Relaxed structures from a DFT study of interstitial H at the Lomer edge dislocation in Ge (Fd-3m)

They can include metastable forms and reference structures, such as a clean host or a free molecule. Learned potentials proposed many of the starting structures, and made any amorphous part.

The defect in the dipole's cell (Ge560H, charge -3), relaxed in r2SCAN:
561
Lattice="19.962 -20.1924 -2.0262 19.9653 20.1924 1.9898 0 0 16.0607" pbc="T T T"
Ge 28.502 -6.351 -0.05
Ge 33.526 -0.473 -0.065
Ge 20.067 -18.028 -0.019
Ge 22.168 -16.586 -0.021
Ge 18.196 -16.53 -0.016
Ge 20.501 -12.263 -0.017
Ge 24.508 -12.277 -0.022
Ge 16.59 -12.211 -0.014
Ge 12.658 -12.091 -0.012
Ge 26.571 -10.852 -0.027
Ge 10.642 -10.767 -0.01
Ge 14.662 -10.766 -0.013
Ge 18.563 -10.793 -0.016
Ge 22.51 -10.82 -0.019
Ge 8.649 -6.77 -0.008
Ge 12.646 -6.769 -0.012
Ge 16.523 -6.606 -0.015
Ge 20.395 -6.5 -0.019
Ge 24.412 -6.468 -0.027
Ge 32.625 -6.28 -0.013
Ge 10.647 -5.472 -0.01
Ge 6.784 -5.261 -0.007
Ge 14.511 -5.26 -0.013
Ge 18.363 -5.059 -0.015
Ge 22.329 -5.038 -0.019
Ge 26.367 -4.964 -0.024
Ge 34.815 -4.931 -0.026
Ge 30.504 -4.827 -0.041
Ge 9.409 -1.305 -0.009
Ge 11.902 -1.303 -0.011
Ge 5.648 -0.816 -0.006
Ge 15.662 -0.818 -0.015
Ge 1.629 -0.738 -0.003
Ge 19.674 -0.748 -0.019
Ge 23.688 -0.698 -0.02
Ge 37.53 -0.677 -0.044
Ge 27.782 -0.564 -0.026
Ge 19.709 -19.432 1.992
Ge 22.347 -15.154 1.988
Ge 18.376 -15.117 1.994
Ge 20.409 -13.688 1.99
Ge 24.436 -13.739 1.986
Ge 16.523 -13.582 1.995
Ge 10.645 -9.428 1.997
Ge 14.664 -9.424 1.995
Ge 18.563 -9.398 1.993
Ge 22.506 -9.372 1.989
Ge 26.564 -9.355 1.983
Ge 30.594 -9.33 1.979
Ge 8.63 -8.103 1.999
Ge 12.658 -8.102 1.996
Ge 16.589 -7.978 1.994
Ge 20.495 -7.923 1.991
Ge 24.502 -7.921 1.987
Ge 28.564 -7.831 1.981
Ge 10.654 -4.169 1.998
Ge 6.883 -3.899 2
Ge 14.427 -3.896 1.995
Ge 18.164 -3.643 1.992
Ge 22.1 -3.613 1.988
Ge 26.128 -3.516 1.986
Ge 35.099 -3.473 1.973
Ge 30.205 -3.395 1.978
Ge 8.884 -2.594 1.999
Ge 12.425 -2.594 1.997
H 31.656 -2.443 1.976
Ge 5.21 -2.214 2.002
Ge 16.105 -2.212 1.994
Ge 20.029 -2.151 1.991
Ge 23.988 -2.114 1.989
Ge 37.234 -2.098 1.967
Ge 28.05 -2.006 1.983
Ge 33.341 -1.781 1.976
Ge 8.287 1.977 2.001
Ge 13.021 1.977 1.995
Ge 4.123 2.119 2.008
Ge 17.174 2.119 1.988
Ge 21.178 2.159 1.987
Ge 25.129 2.218 1.984
Ge 36.098 2.248 1.975
Ge 28.842 2.582 1.98
Ge 32.387 2.605 1.979
Ge 10.654 3.25 1.998
Ge 6.316 3.501 2.003
Ge 14.987 3.511 1.992
Ge 19.084 3.617 1.989
Ge 23.059 3.646 1.985
Ge 26.829 3.885 1.982
Ge 34.393 3.908 1.977
Ge 30.605 4.169 1.98
Ge 8.624 7.829 1.999
Ge 12.662 7.837 1.995
Ge 16.735 7.934 1.99
Ge 20.749 7.929 1.986
Ge 24.661 7.977 1.983
Ge 28.593 8.101 1.981
Ge 10.641 9.345 1.997
Ge 14.67 9.361 1.994
Ge 18.74 9.381 1.988
Ge 22.687 9.399 1.985
Ge 26.587 9.424 1.983
Ge 24.736 13.588 1.983
Ge 20.856 13.704 1.987
Ge 16.815 13.751 1.992
Ge 22.898 15.139 1.986
Ge 18.917 15.165 1.992
Ge 20.067 -18.024 4.001
Ge 22.168 -16.584 3.997
Ge 18.207 -16.513 4.015
Ge 20.5 -12.264 4
Ge 24.509 -12.275 3.994
Ge 16.59 -12.21 4.003
Ge 12.656 -12.089 4.003
Ge 26.571 -10.852 3.993
Ge 10.641 -10.766 4.005
Ge 14.662 -10.766 4.003
Ge 18.563 -10.792 4.001
Ge 22.51 -10.82 3.997
Ge 8.649 -6.771 4.007
Ge 12.646 -6.769 4.004
Ge 16.523 -6.605 4.003
Ge 20.395 -6.499 4
Ge 24.412 -6.466 3.999
Ge 28.502 -6.353 4.013
Ge 32.625 -6.28 3.965
Ge 10.647 -5.472 4.005
Ge 6.785 -5.262 4.008
Ge 14.511 -5.26 4.003
Ge 18.363 -5.059 4
Ge 22.33 -5.037 3.997
Ge 26.368 -4.964 3.995
Ge 34.817 -4.931 3.972
Ge 30.504 -4.827 3.997
Ge 9.409 -1.306 4.007
Ge 11.902 -1.303 4.005
Ge 5.649 -0.816 4.011
Ge 15.661 -0.818 4.002
Ge 1.627 -0.738 4.017
Ge 19.675 -0.748 3.998
Ge 23.688 -0.698 3.998
Ge 37.53 -0.677 3.982
Ge 27.783 -0.564 3.991
Ge 33.526 -0.473 4.018
Ge 7.876 0.562 4.01
Ge 13.436 0.565 4.004
Ge 3.776 0.704 4.017
Ge 17.532 0.709 3.997
Ge 21.549 0.76 3.998
Ge 25.568 0.821 3.993
Ge 35.696 0.889 4.015
Ge 29.368 1.274 3.978
Ge 31.878 1.301 3.98
Ge 10.649 4.783 4.006
Ge 6.449 4.961 4.012
Ge 14.845 4.969 4
Ge 18.897 5.047 3.996
Ge 22.877 5.063 3.993
Ge 26.742 5.255 3.987
Ge 34.477 5.266 3.988
Ge 30.606 5.473 3.987
Ge 8.602 6.317 4.008
Ge 12.693 6.323 4.003
Ge 16.812 6.471 3.999
Ge 20.841 6.502 3.994
Ge 24.727 6.601 3.99
Ge 28.604 6.768 3.989
Ge 32.606 6.769 3.986
Ge 18.742 10.833 3.996
Ge 22.69 10.797 3.992
Ge 26.59 10.767 3.99
Ge 14.669 10.861 4.001
Ge 24.665 12.215 3.991
Ge 16.74 12.284 3.998
Ge 20.758 12.276 3.994
Ge 12.654 12.376 4.003
Ge 19.159 16.6 3.998
Ge 23.107 16.558 3.993
Ge 21.243 18.052 3.997
Ge 19.692 -19.436 6.004
Ge 22.347 -15.15 6.005
Ge 18.381 -15.109 6.02
Ge 20.413 -13.681 6.013
Ge 24.437 -13.737 6.002
Ge 16.522 -13.582 6.011
Ge 10.644 -9.428 6.013
Ge 14.663 -9.424 6.01
Ge 18.562 -9.398 6.009
Ge 22.506 -9.372 6.007
Ge 26.559 -9.368 6.011
Ge 30.6 -9.328 5.994
Ge 8.63 -8.104 6.015
Ge 12.657 -8.102 6.011
Ge 16.588 -7.979 6.01
Ge 20.495 -7.925 6.008
Ge 24.504 -7.927 6.005
Ge 28.556 -7.853 6.01
Ge 10.653 -4.168 6.013
Ge 6.875 -3.898 6.015
Ge 14.433 -3.895 6.011
Ge 18.186 -3.641 6.007
Ge 22.152 -3.608 6.004
Ge 26.244 -3.502 6
Ge 34.963 -3.482 5.987
Ge 30.586 -3.236 5.969
Ge 8.88 -2.595 6.014
Ge 12.427 -2.595 6.012
Ge 5.196 -2.214 6.017
Ge 16.116 -2.213 6.009
Ge 20.059 -2.148 6.006
Ge 24.059 -2.11 6.005
Ge 37.161 -2.099 5.984
Ge 28.211 -1.971 5.997
Ge 33.004 -1.95 5.971
Ge 8.287 1.976 6.018
Ge 13.021 1.977 6.011
Ge 4.122 2.12 6.025
Ge 17.174 2.119 6.004
Ge 21.176 2.16 6.004
Ge 25.128 2.218 5.999
Ge 36.12 2.26 6.017
Ge 28.837 2.58 5.984
Ge 32.383 2.6 5.989
Ge 10.654 3.25 6.015
Ge 6.316 3.501 6.02
Ge 14.987 3.511 6.008
Ge 19.082 3.618 6.006
Ge 23.057 3.646 6.001
Ge 26.827 3.886 5.992
Ge 34.394 3.9 5.995
Ge 30.603 4.166 5.991
Ge 8.625 7.829 6.017
Ge 12.662 7.837 6.01
Ge 16.735 7.934 6.007
Ge 20.749 7.93 6.001
Ge 24.661 7.976 5.998
Ge 28.592 8.101 5.997
Ge 10.641 9.346 6.014
Ge 14.67 9.36 6.009
Ge 18.74 9.381 6.003
Ge 22.688 9.399 6
Ge 26.586 9.424 5.998
Ge 24.736 13.587 5.999
Ge 20.857 13.703 6.003
Ge 16.817 13.751 6.006
Ge 22.899 15.138 5.999
Ge 18.918 15.166 6.003
Ge 20.06 -18.032 8.012
Ge 22.161 -16.587 8.009
Ge 18.183 -16.542 8.013
Ge 20.507 -12.255 8.016
Ge 24.507 -12.279 8.015
Ge 16.587 -12.209 8.017
Ge 12.654 -12.09 8.019
Ge 26.57 -10.858 8.014
Ge 14.659 -10.766 8.018
Ge 18.563 -10.792 8.016
Ge 22.515 -10.817 8.015
Ge 8.649 -6.77 8.022
Ge 12.648 -6.768 8.019
Ge 16.528 -6.604 8.017
Ge 20.406 -6.497 8.014
Ge 24.433 -6.46 8.009
Ge 28.553 -6.31 7.999
Ge 32.649 -6.295 7.995
Ge 10.648 -5.472 8.021
Ge 6.784 -5.262 8.023
Ge 14.515 -5.26 8.018
Ge 18.371 -5.059 8.015
Ge 22.346 -5.037 8.011
Ge 26.398 -4.958 8.008
Ge 34.811 -4.945 7.993
Ge 30.601 -4.762 7.991
Ge 9.408 -1.305 8.021
Ge 11.902 -1.303 8.02
Ge 5.642 -0.819 8.026
Ge 15.666 -0.819 8.016
Ge 1.613 -0.741 8.028
Ge 19.682 -0.749 8.013
Ge 23.705 -0.699 8.012
Ge 37.504 -0.686 7.994
Ge 27.806 -0.557 8.004
Ge 33.398 -0.548 7.994
Ge 7.872 0.56 8.025
Ge 13.439 0.564 8.019
Ge 3.768 0.7 8.03
Ge 17.537 0.708 8.012
Ge 21.557 0.758 8.011
Ge 25.578 0.825 8.008
Ge 35.632 0.836 7.997
Ge 29.356 1.3 8.002
Ge 31.854 1.31 7.998
Ge 10.65 4.784 8.023
Ge 6.449 4.962 8.028
Ge 14.845 4.969 8.015
Ge 18.897 5.047 8.012
Ge 22.876 5.064 8.007
Ge 26.741 5.254 8.001
Ge 34.472 5.267 7.999
Ge 30.604 5.47 8
Ge 8.603 6.316 8.026
Ge 12.695 6.324 8.018
Ge 16.812 6.471 8.015
Ge 20.841 6.503 8.009
Ge 24.726 6.601 8.004
Ge 28.603 6.766 8.004
Ge 32.603 6.77 8
Ge 18.742 10.833 8.011
Ge 22.691 10.795 8.008
Ge 26.59 10.766 8.006
Ge 14.664 10.867 8.013
Ge 24.665 12.214 8.007
Ge 16.74 12.285 8.012
Ge 20.76 12.274 8.009
Ge 12.654 12.394 8.006
Ge 19.109 16.597 8.012
Ge 23.088 16.555 8.008
Ge 21.212 18.044 8.011
Ge 19.691 -19.436 10.019
Ge 22.343 -15.157 10.017
Ge 18.378 -15.112 10.01
Ge 20.411 -13.686 10.014
Ge 24.431 -13.748 10.015
Ge 16.52 -13.583 10.022
Ge 10.645 -9.427 10.028
Ge 14.665 -9.423 10.025
Ge 18.566 -9.396 10.023
Ge 22.513 -9.368 10.021
Ge 26.577 -9.346 10.014
Ge 30.605 -9.326 10.009
Ge 8.63 -8.103 10.03
Ge 12.658 -8.101 10.026
Ge 16.591 -7.977 10.024
Ge 20.5 -7.923 10.022
Ge 24.512 -7.919 10.018
Ge 28.584 -7.815 10.012
Ge 10.653 -4.168 10.028
Ge 6.874 -3.898 10.03
Ge 14.434 -3.895 10.026
Ge 18.188 -3.642 10.022
Ge 22.158 -3.609 10.019
Ge 26.257 -3.501 10.015
Ge 34.95 -3.487 10.004
Ge 30.597 -3.236 10.009
Ge 8.879 -2.594 10.029
Ge 12.427 -2.595 10.027
Ge 5.192 -2.215 10.033
Ge 16.118 -2.214 10.024
Ge 20.063 -2.15 10.02
Ge 24.066 -2.11 10.02
Ge 37.147 -2.104 10
Ge 28.223 -1.969 10.013
Ge 32.979 -1.959 10.006
Ge 8.285 1.976 10.032
Ge 13.023 1.977 10.026
Ge 4.116 2.117 10.037
Ge 17.175 2.119 10.018
Ge 21.18 2.158 10.018
Ge 25.127 2.221 10.014
Ge 36.071 2.23 10.004
Ge 28.829 2.592 10.011
Ge 32.379 2.598 10.009
Ge 10.655 3.247 10.029
Ge 6.312 3.499 10.033
Ge 14.989 3.511 10.023
Ge 19.084 3.617 10.02
Ge 23.057 3.648 10.016
Ge 26.821 3.893 10.012
Ge 34.382 3.905 10.007
Ge 30.601 4.169 10.01
Ge 8.628 7.831 10.032
Ge 12.664 7.836 10.027
Ge 16.734 7.936 10.021
Ge 20.749 7.929 10.016
Ge 24.662 7.974 10.014
Ge 28.591 8.099 10.012
Ge 10.646 9.348 10.028
Ge 14.668 9.364 10.022
Ge 18.741 9.381 10.018
Ge 22.689 9.397 10.015
Ge 26.586 9.423 10.013
Ge 30.605 9.425 10.01
Ge 24.735 13.588 10.014
Ge 16.82 13.748 10.021
Ge 20.856 13.704 10.017
Ge 22.896 15.138 10.016
Ge 18.914 15.164 10.018
Ge 20.065 -18.025 12.024
Ge 22.166 -16.587 12.024
Ge 18.206 -16.514 12.014
Ge 20.499 -12.266 12.025
Ge 24.507 -12.281 12.017
Ge 16.589 -12.211 12.03
Ge 12.656 -12.089 12.033
Ge 26.569 -10.859 12.013
Ge 10.641 -10.767 12.035
Ge 14.661 -10.767 12.031
Ge 18.563 -10.794 12.029
Ge 22.509 -10.824 12.024
Ge 8.649 -6.77 12.037
Ge 12.648 -6.768 12.034
Ge 16.528 -6.604 12.032
Ge 20.406 -6.497 12.029
Ge 24.433 -6.46 12.025
Ge 28.553 -6.31 12.025
Ge 32.649 -6.295 12.018
Ge 10.648 -5.472 12.036
Ge 6.784 -5.262 12.038
Ge 14.515 -5.26 12.033
Ge 18.371 -5.059 12.031
Ge 22.346 -5.037 12.028
Ge 26.398 -4.958 12.025
Ge 34.811 -4.945 12.014
Ge 30.601 -4.762 12.027
Ge 9.408 -1.305 12.036
Ge 11.902 -1.303 12.035
Ge 5.642 -0.817 12.04
Ge 15.666 -0.819 12.031
Ge 1.611 -0.742 12.044
Ge 19.682 -0.749 12.027
Ge 23.705 -0.699 12.026
Ge 37.503 -0.687 12.006
Ge 27.806 -0.557 12.021
Ge 33.398 -0.549 12.019
Ge 7.872 0.56 12.038
Ge 13.44 0.563 12.033
Ge 3.766 0.701 12.044
Ge 17.536 0.709 12.026
Ge 21.558 0.757 12.026
Ge 25.578 0.825 12.021
Ge 35.631 0.836 12.011
Ge 29.357 1.3 12.019
Ge 31.854 1.31 12.02
Ge 10.649 4.782 12.036
Ge 6.45 4.961 12.04
Ge 14.846 4.967 12.03
Ge 18.895 5.048 12.026
Ge 22.876 5.064 12.023
Ge 26.74 5.253 12.024
Ge 34.471 5.266 12.016
Ge 30.603 5.47 12.019
Ge 8.604 6.316 12.038
Ge 12.694 6.32 12.033
Ge 16.811 6.473 12.029
Ge 20.841 6.503 12.025
Ge 24.727 6.6 12.023
Ge 28.603 6.766 12.02
Ge 32.602 6.769 12.016
Ge 18.743 10.833 12.027
Ge 22.691 10.795 12.023
Ge 26.59 10.766 12.021
Ge 14.671 10.861 12.032
Ge 24.665 12.214 12.022
Ge 16.742 12.284 12.028
Ge 20.759 12.275 12.024
Ge 12.662 12.383 12.033
Ge 19.1 16.598 12.027
Ge 23.082 16.557 12.024
Ge 21.205 18.045 12.025
Ge 19.71 -19.433 14.031
Ge 22.346 -15.154 14.032
Ge 18.375 -15.117 14.036
Ge 20.409 -13.687 14.035
Ge 24.436 -13.739 14.029
Ge 16.523 -13.582 14.038
Ge 10.645 -9.428 14.043
Ge 14.663 -9.425 14.039
Ge 18.562 -9.399 14.036
Ge 22.505 -9.375 14.031
Ge 26.559 -9.369 14.016
Ge 30.6 -9.329 14.025
Ge 8.63 -8.104 14.045
Ge 12.658 -8.102 14.041
Ge 16.589 -7.979 14.038
Ge 20.494 -7.926 14.035
Ge 24.502 -7.929 14.029
Ge 28.555 -7.852 14.014
Ge 10.653 -4.168 14.044
Ge 6.875 -3.898 14.045
Ge 14.433 -3.896 14.041
Ge 18.185 -3.642 14.037
Ge 22.151 -3.608 14.034
Ge 26.244 -3.502 14.031
Ge 34.963 -3.482 14.021
Ge 30.587 -3.236 14.049
Ge 8.88 -2.594 14.044
Ge 12.427 -2.595 14.042
Ge 5.195 -2.214 14.047
Ge 16.116 -2.214 14.039
Ge 20.058 -2.148 14.036
Ge 24.058 -2.11 14.035
Ge 37.16 -2.099 14.015
Ge 28.211 -1.971 14.029
Ge 33.003 -1.95 14.041
Ge 8.287 1.976 14.046
Ge 13.022 1.976 14.04
Ge 17.174 2.119 14.033
Ge 21.176 2.159 14.031
Ge 25.127 2.218 14.029
Ge 36.119 2.259 13.993
Ge 28.837 2.58 14.038
Ge 32.382 2.599 14.029
Ge 10.655 3.248 14.043
Ge 6.316 3.5 14.047
Ge 14.988 3.51 14.037
Ge 19.083 3.618 14.034
Ge 23.057 3.645 14.03
Ge 26.827 3.885 14.032
Ge 34.393 3.9 14.02
Ge 30.603 4.166 14.028
Ge 8.627 7.83 14.044
Ge 12.663 7.835 14.039
Ge 16.734 7.936 14.037
Ge 20.749 7.93 14.032
Ge 24.661 7.976 14.03
Ge 28.592 8.1 14.027
Ge 10.646 9.348 14.043
Ge 14.668 9.364 14.042
Ge 18.74 9.381 14.034
Ge 22.688 9.398 14.031
Ge 26.587 9.423 14.028
Ge 24.735 13.588 14.029
Ge 16.82 13.749 14.037
Ge 20.856 13.703 14.033
Ge 22.896 15.137 14.031
Ge 18.915 15.165 14.035
Ge 4.122 2.119 14.05
Ge 13.437 0.565 16.048
Ge 17.532 0.709 16.041
Ge 21.549 0.759 16.039
Ge 25.567 0.822 16.036
Ge 35.696 0.889 15.994
Ge 29.368 1.274 16.043
Ge 31.878 1.301 16.038
Ge 10.65 4.783 16.05
Ge 14.845 4.969 16.044
Ge 18.897 5.046 16.041
Ge 22.877 5.063 16.038
Ge 26.741 5.254 16.037
Ge 34.476 5.265 16.027
Ge 30.606 5.473 16.033
Ge 12.694 6.324 16.048
Ge 16.812 6.471 16.044
Ge 20.841 6.502 16.039
Ge 24.726 6.601 16.037
Ge 28.604 6.767 16.035
Ge 32.606 6.769 16.03
Ge 18.742 10.834 16.042
Ge 22.691 10.796 16.038
Ge 26.59 10.767 16.036
Ge 24.665 12.215 16.036
Ge 16.74 12.285 16.046
Ge 20.759 12.275 16.04
Ge 19.108 16.597 16.044
Ge 23.087 16.556 16.039
Ge 21.211 18.044 16.042
Ge 7.876 0.561 16.053
Ge 3.777 0.704 16.058
Ge 6.449 4.962 16.056
Ge 8.603 6.316 16.052
Ge 14.664 10.868 16.05
Ge 12.654 12.394 16.06
